Relaxed point defects in TiNb4SiSn2 (I4/mcm)

Each is one defect in a periodic cell, named by the atoms that it adds and removes. Nearby atoms may have rearranged, and its site needn't be the most stable one. Unless it was free, the lattice is the bulk crystal's, which may come from another functional.

One interstitial He atom (HeNb8Si2Sn4Ti2), relaxed in PBEsol with the lattice free:
17
Lattice="0 0 5.0328 5.3166 -5.3165 -7.5492 5.3287 5.3287 7.5492" pbc="T T T"
Nb 6.022 -3.18 -2.497
Sn 3.537 -1.789 -2.497
Nb 4.507 -3.274 0.019
Sn 7.042 -1.812 0.019
He 4.398 -0.928 0.019
Nb 2.052 -0.819 0.019
Ti 5.356 0.031 1.296
Nb 8.359 -0.82 2.536
Nb 2.146 0.696 2.536
Sn 7.06 1.734 2.536
Ti 5.356 0.031 3.775
Nb 8.371 0.735 5.052
Sn 3.514 1.716 5.052
Nb 6.061 3.045 5.052
Nb 4.506 3.033 7.568
Si 5.25 5.241 8.827
Si 5.25 5.241 11.343
